Relaxed crystal structures

SbI (C2/m), relaxed in rev-vdW-DF2:
{"group": "C2/m", "cell": {"a": 14.618, "b": 4.252, "c": 10.305, "beta": 107.41}, "sites": [["Sb", "4i", 0.1814, 0, -0.0041], ["Sb", "4i", 0.2086, 0, 0.2897], ["I", "4i", 0.1328, 0, 0.6218], ["I", "4i", 0.4487, 0, 0.7796]]}

AlSbI (P-3m1), relaxed in rev-vdW-DF2:
{"group": "P-3m1", "cell": {"a": 4.434, "c": 12.756}, "sites": [["Sb", "2c", 0, 0, 0.1112], ["Al", "2d", "1/3", "2/3", 0.1783], ["I", "2d", "1/3", "2/3", 0.3746]]}

CaSbI2 (P-3m1), relaxed in rev-vdW-DF2:
{"group": "P-3m1", "cell": {"a": 4.336, "c": 18.929}, "sites": [["Sb", "2d", "1/3", "2/3", 0.041], ["I", "2c", 0, 0, 0.2144], ["Ca", "2d", "2/3", "1/3", 0.3115], ["I", "2d", "1/3", "2/3", 0.4083]]}

MgSbI2 (P-3m1), relaxed in rev-vdW-DF2:
{"group": "P-3m1", "cell": {"a": 4.155, "c": 18.748}, "sites": [["Sb", "2d", "1/3", "2/3", 0.0431], ["I", "2c", 0, 0, 0.2266], ["Mg", "2d", "2/3", "1/3", 0.3164], ["I", "2d", "1/3", "2/3", 0.4061]]}

SbI3 (R-3), relaxed in rev-vdW-DF2:
{"group": "R-3", "cell": {"a": 7.437, "c": 20.605}, "sites": [["Sb", "6c", 0, 0, 0.1674], ["I", "18f", 0.3359, 0.3331, 0.08]]}

SbIF2 (Amm2), relaxed in rev-vdW-DF2:
{"group": "Amm2", "cell": {"a": 5.962, "b": 7.452, "c": 4.679}, "sites": [["Sb", "2a", 0, 0, 0], ["I", "2b", 0.5, 0, 0.094], ["F", "4d", 0, 0.172, 0.6702]]}

SbI3 (Immm), relaxed in rev-vdW-DF2:
{"group": "Immm", "cell": {"a": 4.266, "b": 6.009, "c": 12.647}, "sites": [["Sb", "2a", 0, 0, 0], ["I", "2d", 0.5, 0, 0.5], ["I", "4j", 0.5, 0, 0.172]]}

SbIF2 (Cm), relaxed in rev-vdW-DF2:
{"group": "Cm", "cell": {"a": 4.846, "b": 7.342, "c": 6.172, "beta": 110.7}, "sites": [["Sb", "2a", 0, 0, 0], ["I", "2a", 0.282, 0, 0.4746], ["F", "4b", 0.1853, 0.3236, 1.0112]]}

SbICl2 (Immm), relaxed in optB88-vdW:
{"group": "Immm", "cell": {"a": 3.983, "b": 5.984, "c": 11.287}, "sites": [["Sb", "2a", 0, 0, 0], ["I", "2d", 0.5, 0, 0.5], ["Cl", "4j", 0.5, 0, 0.1628]]}

SbI2Cl (Immm), relaxed in optB88-vdW:
{"group": "Immm", "cell": {"a": 4.298, "b": 5.358, "c": 13.128}, "sites": [["Sb", "2a", 0, 0, 0], ["Cl", "2d", 0.5, 0, 0.5], ["I", "4j", 0.5, 0, 0.1653]]}

SbI2F (Imm2), relaxed in rev-vdW-DF2:
{"group": "Imm2", "cell": {"a": 4.278, "b": 14.102, "c": 4.581}, "sites": [["Sb", "2a", 0, 0, 0], ["F", "2a", 0, 0, 0.4414], ["I", "4d", 0, 0.6534, 0.5373]]}
